Relaxed surfaces of Zr (Cmcm)

Miller indices refer to the conventional cell with roughly a = 3.2 Å, b = 11.7 Å, c = 9.9 Å. A slab's termination, or an adsorbate's site, needn't be the most stable one. Unless it was free, the lattice is the bulk crystal's, which may come from another functional.

A (021) slab (Zr48), relaxed in r2SCAN:
48
Lattice="6.3243 0 0 1.5811 11.5744 0 0 0 27.8536" pbc="T T F"
Zr 1.714 5.881 7.507
Zr 4.876 5.881 7.507
Zr 3.297 8.661 7.527
Zr 6.459 8.661 7.527
Zr 3.3 3.073 7.622
Zr 6.462 3.073 7.622
Zr 1.714 0.122 7.738
Zr 4.876 0.122 7.738
Zr 1.717 9.893 9.898
Zr 4.879 9.893 9.898
Zr 3.297 1.357 10.041
Zr 6.459 1.357 10.041
Zr 1.719 4.216 10.046
Zr 4.881 4.216 10.046
Zr 3.297 6.977 9.985
Zr 6.459 6.977 9.985
Zr 3.295 11.509 12.515
Zr 6.457 11.509 12.515
Zr 1.716 5.763 12.605
Zr 4.878 5.763 12.605
Zr 3.301 8.581 12.572
Zr 6.463 8.581 12.572
Zr 3.297 2.828 12.784
Zr 6.459 2.828 12.784
Zr 1.719 10.033 14.978
Zr 4.881 10.033 14.978
Zr 1.715 1.353 15.247
Zr 4.878 1.353 15.247
Zr 1.716 4.28 15.19
Zr 4.878 4.28 15.19
Zr 3.297 7.098 15.157
Zr 6.459 7.098 15.157
Zr 3.3 8.645 17.716
Zr 6.462 8.645 17.716
Zr 1.713 11.503 17.72
Zr 4.876 11.503 17.72
Zr 1.716 5.884 17.776
Zr 4.878 5.884 17.776
Zr 3.3 2.968 17.865
Zr 6.462 2.968 17.865
Zr 1.711 1.165 20.022
Zr 4.873 1.165 20.022
Zr 1.718 9.789 20.14
Zr 4.88 9.789 20.14
Zr 1.721 4.201 20.236
Zr 4.884 4.201 20.236
Zr 3.297 6.979 20.255
Zr 6.459 6.979 20.255

A (134) slab (Zr48), relaxed in r2SCAN with the first 16 atoms held:
48
Lattice="7.6006 0 0 0.2929 14.0134 0 0 0 24.6825" pbc="T T F"
Zr 3.264 8.392 11.003
Zr 3.143 11.586 11.19
Zr 6.797 4.704 11.313
Zr 6.517 7.987 11.411
Zr 2.764 0.871 11.52
Zr 2.485 4.154 11.618
Zr 6.431 11.285 11.741
Zr 6.017 0.466 11.928
Zr 1.291 6.649 12.755
Zr 1.169 9.844 12.942
Zr 4.823 2.961 13.065
Zr 4.544 6.244 13.162
Zr 1.084 13.142 13.272
Zr 0.511 2.412 13.369
Zr 4.458 9.542 13.492
Zr 4.336 12.737 13.679
Zr 7.077 11.668 7.58
Zr 6.695 0.887 7.84
Zr 3.092 8.039 7.971
Zr 2.843 11.492 8.047
Zr 6.641 4.392 8.215
Zr 6.533 7.715 8.165
Zr 2.454 0.811 8.301
Zr 2.475 4.051 8.371
Zr 5.221 10.086 9.332
Zr 5.112 13.234 9.433
Zr 1.208 6.412 9.647
Zr 0.856 9.682 9.569
Zr 4.742 2.551 9.722
Zr 4.403 5.841 9.834
Zr 0.818 12.949 9.907
Zr 0.386 2.223 10.091
Zr 6.922 4.892 14.591
Zr 2.905 1.274 14.848
Zr 6.783 8.18 14.775
Zr 6.1 0.704 15.036
Zr 2.566 4.564 14.96
Zr 6.745 11.447 15.113
Zr 2.488 7.895 15.249
Zr 2.379 11.043 15.35
Zr 4.833 3.064 16.312
Zr 4.854 6.304 16.382
Zr 0.667 2.723 16.468
Zr 1.068 13.414 16.517
Zr 4.758 9.637 16.635
Zr 4.508 13.089 16.711
Zr 0.612 6.228 16.843
Zr 0.523 9.461 17.103

A (132) slab (Zr40), relaxed in r2SCAN:
40
Lattice="7.6006 0 0 -3.6539 11.0957 0 0 0 25.9227" pbc="T T F"
Zr 4.706 4.974 7.788
Zr 0.43 4.82 8.035
Zr 4.696 1.818 8.446
Zr -0.852 7.316 8.518
Zr 0.449 1.725 8.821
Zr 2.45 7.003 8.882
Zr 1.271 9.695 9.152
Zr 4.445 9.545 9.594
Zr 2.691 3.833 9.686
Zr 6.079 3.68 10.217
Zr 2.811 0.584 10.401
Zr 4.76 6.338 10.561
Zr 6.133 0.517 10.995
Zr 0.558 5.97 11.014
Zr -0.785 8.624 11.263
Zr 2.618 8.44 11.797
Zr 0.808 2.717 11.912
Zr 4.035 2.517 12.333
Zr -2.784 10.639 12.672
Zr 2.861 5.296 12.798
Zr -1.473 4.791 13.124
Zr 0.518 10.543 13.25
Zr 4.953 7.57 13.589
Zr 0.58 7.369 14.011
Zr 6.37 1.647 14.126
Zr 2.173 1.463 14.66
Zr 0.83 4.117 14.908
Zr 2.855 9.569 14.928
Zr 4.229 3.749 15.362
Zr -1.423 9.503 15.521
Zr 2.909 6.407 15.705
Zr -1.303 6.253 16.237
Zr 4.544 0.542 16.328
Zr 0.116 0.392 16.771
Zr 6.538 3.084 17.041
Zr 0.938 8.362 17.102
Zr 2.24 2.771 17.405
Zr 4.292 8.269 17.477
Zr 0.958 5.267 17.888
Zr 4.282 5.113 18.135

A (113) slab (Zr40), relaxed in r2SCAN:
40
Lattice="6.1458 0 0 2.4405 13.5178 0 0 0 25.5443" pbc="T T F"
Zr 3.665 13.167 7.792
Zr 6.5 2.837 7.916
Zr 5.578 6.071 8.193
Zr 3.162 2.246 8.304
Zr 4.589 9.255 8.252
Zr 2.33 5.284 8.588
Zr 7.488 8.543 8.945
Zr 6.239 11.709 9.038
Zr 5.52 0.814 9.941
Zr 3.097 11.224 9.875
Zr 4.733 3.915 10.226
Zr 3.843 7.048 10.447
Zr 2.309 0.273 10.557
Zr 1.513 3.327 10.791
Zr 6.762 6.477 11.11
Zr 5.552 9.591 11.2
Zr 2.273 9.139 12.071
Zr 7.208 12.253 12.178
Zr 3.88 1.922 12.565
Zr 2.952 5.007 12.746
Zr 4.007 11.668 12.799
Zr 0.639 1.234 12.979
Zr 5.897 4.421 13.366
Zr 4.686 7.535 13.473
Zr 1.408 7.083 14.344
Zr 6.343 10.198 14.434
Zr 5.446 13.348 14.754
Zr 2.21 2.883 14.988
Zr 3.116 9.626 15.097
Zr 8.372 12.76 15.319
Zr 5.144 2.343 15.604
Zr 3.863 5.45 15.669
Zr 6.866 4.965 16.506
Zr 5.617 8.132 16.599
Zr 4.63 11.391 16.957
Zr 1.357 0.911 17.24
Zr 2.371 7.419 17.292
Zr 7.527 10.603 17.352
Zr 4.165 0.319 17.628
Zr 3.295 3.507 17.753

A (150) slab (Zr48), relaxed in r2SCAN:
48
Lattice="9.8877 0 0 0 9.9345 0 0 0 25.3588" pbc="T T F"
Zr 1.448 7.451 7.654
Zr 3.717 5.009 7.826
Zr 3.717 9.893 7.826
Zr 6.019 2.484 8
Zr 8.418 0.071 8.25
Zr 8.418 4.896 8.25
Zr 6.072 7.451 8.193
Zr 0.793 2.484 8.258
Zr 1.334 5.076 9.632
Zr 9.093 7.451 9.594
Zr 1.334 9.825 9.632
Zr 3.455 2.484 9.688
Zr 3.592 7.451 9.871
Zr 5.789 0.078 9.982
Zr 5.789 4.89 9.982
Zr 8.014 2.484 10.121
Zr 6.536 7.451 11.355
Zr 8.723 5.049 11.52
Zr 8.723 9.853 11.52
Zr 0.994 2.484 11.614
Zr 1.174 7.451 11.935
Zr 3.273 0.089 11.97
Zr 3.273 4.878 11.97
Zr 5.4 2.484 12.082
Zr 4.037 7.451 13.277
Zr 8.263 2.484 13.424
Zr 6.164 5.057 13.389
Zr 6.164 9.845 13.389
Zr 8.444 7.451 13.745
Zr 0.714 0.081 13.838
Zr 0.714 4.886 13.838
Zr 2.902 2.484 14.004
Zr 1.423 7.451 15.238
Zr 3.648 5.045 15.377
Zr 3.648 9.857 15.377
Zr 5.845 2.484 15.488
Zr 8.103 0.109 15.727
Zr 8.103 4.858 15.727
Zr 5.983 7.451 15.671
Zr 0.344 2.484 15.765
Zr 1.02 5.039 17.109
Zr 8.645 7.451 17.101
Zr 1.02 9.863 17.109
Zr 3.365 2.484 17.166
Zr 3.419 7.451 17.359
Zr 5.72 0.042 17.533
Zr 5.72 4.926 17.533
Zr 7.989 2.484 17.705

A (131) slab (Zr40), relaxed in r2SCAN:
40
Lattice="7.6006 0 0 1.9734 10.2372 0 0 0 26.3616" pbc="T T F"
Zr 8.051 3.339 7.701
Zr 2.701 5.638 8.115
Zr 4.84 8.272 8.266
Zr 5.043 0.475 8.368
Zr 6.031 5.611 8.45
Zr 8.049 8.011 8.695
Zr 0.537 0.425 8.982
Zr 2.891 2.715 9.209
Zr 6.06 2.734 9.859
Zr 8.344 5.117 10.277
Zr 2.823 7.673 10.494
Zr 4.957 10.084 10.703
Zr 4.038 4.991 10.835
Zr 6.162 7.383 11.033
Zr 8.227 9.999 11.285
Zr 0.88 2.145 11.636
Zr 4.13 2.149 12.274
Zr 6.446 4.512 12.701
Zr 8.482 7.13 12.94
Zr 2.995 9.536 13.132
Zr 2.047 4.378 13.23
Zr 4.16 6.785 13.421
Zr 6.196 9.402 13.66
Zr 6.538 1.528 14.088
Zr 2.188 1.532 14.726
Zr 4.415 3.915 15.077
Zr 6.48 6.531 15.329
Zr 8.604 8.924 15.527
Zr 7.685 3.831 15.659
Zr 2.218 6.241 15.867
Zr 4.298 8.798 16.085
Zr 4.609 0.943 16.502
Zr 7.778 0.962 17.152
Zr 2.531 3.253 17.379
Zr 4.593 5.903 17.666
Zr 6.611 8.303 17.911
Zr 5.626 3.202 17.994
Zr 7.802 5.642 18.096
Zr 2.341 8.277 18.247
Zr 2.618 0.339 18.66

A (112) slab (Zr32), relaxed in r2SCAN with the first 16 atoms held:
32
Lattice="6.1458 0 0 1.627 11.6638 0 0 0 24.0854" pbc="T T F"
Zr 2.109 4.337 10.103
Zr 3.886 6.988 10.368
Zr 3.073 1.305 10.459
Zr 5.619 9.793 10.714
Zr 5.045 3.928 10.769
Zr 5.965 0.753 11.024
Zr 6.778 6.733 11.115
Zr 2.41 9.384 11.38
Zr 1.295 2.736 12.705
Zr 3.073 5.387 12.97
Zr 3.886 11.367 13.062
Zr 4.806 8.192 13.317
Zr 4.232 2.327 13.371
Zr 6.778 10.815 13.626
Zr 5.965 5.132 13.718
Zr 1.596 7.783 13.983
Zr 2.925 6.007 7.553
Zr 4.513 8.462 7.795
Zr 3.843 2.975 7.997
Zr 5.814 5.533 8.251
Zr 6.376 11.443 8.271
Zr 0.599 2.347 8.512
Zr 1.42 8.327 8.567
Zr 3.224 11.023 8.806
Zr 0.482 1.097 15.28
Zr 2.285 3.793 15.518
Zr 3.107 9.773 15.573
Zr 3.475 0.677 15.814
Zr 4.037 6.587 15.834
Zr 6.009 9.145 16.088
Zr 5.338 3.658 16.29
Zr 6.927 6.113 16.533

A (130) slab (Zr40), relaxed in r2SCAN with the first 10 atoms held:
40
Lattice="7.6006 0 0 0 9.9345 0 0 0 26.187" pbc="T T F"
Zr 4.044 7.451 11.275
Zr 2.971 2.484 12.442
Zr 0.876 0.087 12.792
Zr 0.876 4.88 12.792
Zr 6.224 2.484 13.016
Zr 6.418 7.451 13.171
Zr 4.165 5.055 13.395
Zr 4.165 9.847 13.395
Zr 2.07 7.451 13.745
Zr 0.998 2.484 14.913
Zr 6.942 2.484 7.59
Zr 4.832 0.157 8.007
Zr 4.832 4.81 8.007
Zr 2.399 2.484 8.144
Zr 2.764 7.451 8.417
Zr 0.458 5.026 8.477
Zr 0.458 9.876 8.477
Zr 6.016 7.451 8.795
Zr 4.841 2.484 9.944
Zr 2.831 0.065 10.302
Zr 2.831 4.903 10.302
Zr 0.627 2.484 10.548
Zr 0.772 7.451 10.677
Zr 6.146 5.023 10.899
Zr 6.146 9.879 10.899
Zr 6.496 0.056 15.288
Zr 6.496 4.912 15.288
Zr 4.269 2.484 15.51
Zr 4.414 7.451 15.639
Zr 2.21 5.032 15.885
Zr 2.21 9.87 15.885
Zr 0.2 7.451 16.243
Zr 6.626 2.484 17.392
Zr 4.584 0.058 17.71
Zr 4.584 4.909 17.71
Zr 2.277 2.484 17.77
Zr 2.642 7.451 18.043
Zr 0.21 5.124 18.18
Zr 0.21 9.778 18.18
Zr 5.701 7.451 18.597

A (133) slab (Zr48), relaxed in r2SCAN with the first 18 atoms held:
48
Lattice="7.6006 0 0 -1.6805 12.3952 0 0 0 26.5144" pbc="T T F"
Zr 2.863 12.216 11.093
Zr 3.143 8.951 11.461
Zr 6.431 8.451 11.84
Zr 6.711 5.187 12.207
Zr 6.797 1.875 12.346
Zr 5.238 11.082 12.613
Zr 2.363 4.843 12.668
Zr 2.485 1.654 12.934
Zr 0.89 10.738 13.073
Zr 1.169 7.474 13.441
Zr 4.458 6.973 13.82
Zr 4.737 3.709 14.188
Zr 4.823 0.398 14.327
Zr 0.39 3.366 14.648
Zr 3.264 9.604 14.593
Zr 0.511 0.177 14.915
Zr -1.084 9.26 15.054
Zr -0.804 5.996 15.421
Zr -0.424 11.64 7.795
Zr 2.81 11.432 7.996
Zr 2.945 8.212 8.447
Zr 3.004 4.81 8.546
Zr 6.417 7.883 8.645
Zr 3.246 1.558 8.697
Zr 6.386 4.694 9.006
Zr 6.428 1.213 9.125
Zr 5.133 10.39 9.531
Zr 0.732 9.82 9.93
Zr 1.059 6.584 10.201
Zr 1.146 3.334 10.386
Zr 4.338 6.355 10.612
Zr 1.267 0.128 10.659
Zr 4.444 3.147 10.893
Zr 2.505 5.508 15.781
Zr 2.791 2.227 16.275
Zr 1.18 11.406 16.384
Zr 6.051 1.845 16.521
Zr 1.319 8.164 16.584
Zr 4.462 11.142 16.862
Zr 4.564 7.811 17.065
Zr 4.88 4.564 17.379
Zr 0.549 4.069 17.714
Zr 0.795 0.63 18.039
Zr -0.741 9.761 18.228
Zr 4.234 0.603 18.505
Zr -0.717 6.59 18.528
Zr 2.548 6.39 18.726
Zr 2.595 9.755 18.685

A (151) slab (Zr48), relaxed in r2SCAN:
48
Lattice="9.8877 0 0 2.5282 10.1145 0 0 0 25.6756" pbc="T T F"
Zr 1.014 0.14 7.691
Zr 8.555 2.387 7.857
Zr 3.138 2.321 8.103
Zr 6.333 4.784 8.124
Zr 4.164 7.232 8.293
Zr 10.831 4.572 8.491
Zr 6.303 9.491 8.79
Zr 8.599 7.032 8.892
Zr 10.861 9.692 9.284
Zr 5.966 1.987 9.466
Zr 3.874 4.513 9.834
Zr 0.574 1.904 10.043
Zr 1.723 6.874 10.172
Zr 8.273 4.246 10.297
Zr 6.137 6.781 10.587
Zr 3.858 9.113 10.646
Zr 8.28 9.217 11.13
Zr 3.545 1.504 11.261
Zr 1.412 4.155 11.709
Zr 7.839 1.464 11.778
Zr 9.131 6.508 12.005
Zr 5.75 3.884 12.135
Zr 3.638 6.441 12.487
Zr 11.267 8.833 12.57
Zr 5.755 8.9 13.106
Zr 0.969 1.177 13.188
Zr 8.743 3.734 13.54
Zr 5.363 1.11 13.67
Zr 6.655 6.154 13.897
Zr 3.194 3.463 13.967
Zr 10.949 6.114 14.415
Zr 8.742 8.515 14.545
Zr 3.277 8.62 15.03
Zr 8.357 0.837 15.088
Zr 6.221 3.372 15.379
Zr 2.883 0.744 15.503
Zr 4.032 5.714 15.633
Zr 10.62 3.105 15.842
Zr 8.527 5.631 16.209
Zr 6.161 8.04 16.391
Zr 5.895 0.586 16.784
Zr 10.719 8.241 16.886
Zr 3.663 3.046 17.184
Zr 0.442 0.385 17.383
Zr 8.161 2.834 17.552
Zr 1.468 5.297 17.573
Zr 5.939 5.231 17.819
Zr 3.593 7.478 17.985

A (001) slab (Zr16), relaxed in r2SCAN with the first 8 atoms held:
16
Lattice="3.1622 0 0 1.5811 5.939 0 0 0 32.4728" pbc="T T F"
Zr 1.581 2.915 12.467
Zr 3.162 5.815 12.467
Zr 3.162 1.496 14.864
Zr 1.581 4.442 15.038
Zr 1.581 0.124 17.435
Zr 3.162 3.024 17.435
Zr 1.581 4.442 19.831
Zr 3.162 1.496 20.006
Zr 3.162 3.045 7.483
Zr 1.581 0.22 7.686
Zr 1.581 4.362 9.791
Zr 3.162 1.475 10.012
Zr 1.581 2.933 22.462
Zr 3.162 5.857 22.514
Zr 3.162 1.66 24.734
Zr 1.581 4.572 24.876

A (115) slab (Zr56), relaxed in r2SCAN:
56
Lattice="6.1458 0 0 -2.0783 18.2245 0 0 0 26.6448" pbc="T T F"
Zr 2.813 3.759 7.65
Zr 1.91 7.37 8.04
Zr -0.265 2.888 8.227
Zr 1.062 16.252 8.385
Zr 4.592 5.826 8.833
Zr 1.201 10.449 8.836
Zr 3.903 15.44 8.775
Zr 2.181 1.009 9.09
Zr 4.051 9.734 9.068
Zr 5.075 0.179 9.682
Zr 1.373 5.107 9.755
Zr 0.263 13.714 9.766
Zr 3.253 12.617 9.941
Zr 0.173 8.094 10.447
Zr 3.888 3.216 10.491
Zr -0.651 16.644 10.802
Zr 3.121 7.392 10.853
Zr 0.602 2.463 11.192
Zr -0.532 11.035 11.34
Zr 2.205 15.85 11.286
Zr 2.409 10.317 11.728
Zr 3.099 0.689 12.172
Zr 5.504 5.535 12.175
Zr -1.547 13.973 12.277
Zr 2.32 4.779 12.607
Zr 1.418 13.267 12.84
Zr 3.897 18.22 12.863
Zr 4.678 8.52 13.201
Zr 1.468 7.727 13.444
Zr 4.727 2.979 13.805
Zr 0.171 16.251 13.782
Zr 3.826 11.467 14.038
Zr 1.547 2.273 14.367
Zr 0.642 10.712 14.47
Zr 3.047 15.558 14.473
Zr 3.737 5.93 14.917
Zr 0.532 5.212 15.305
Zr 3.941 0.396 15.358
Zr -0.602 13.783 15.453
Zr 3.025 8.854 15.791
Zr -1.427 17.827 15.843
Zr -0.173 8.153 16.198
Zr 2.258 13.031 16.154
Zr 2.893 3.63 16.704
Zr -0.263 2.532 16.879
Zr 4.773 11.14 16.89
Zr 1.07 16.068 16.963
Zr 2.094 6.513 17.577
Zr 3.965 15.238 17.554
Zr 4.945 5.798 17.808
Zr 1.553 10.42 17.812
Zr 2.243 0.807 17.87
Zr 3.006 18.219 18.26
Zr 0.265 13.358 18.418
Zr 4.236 8.877 18.605
Zr 3.332 12.488 18.995
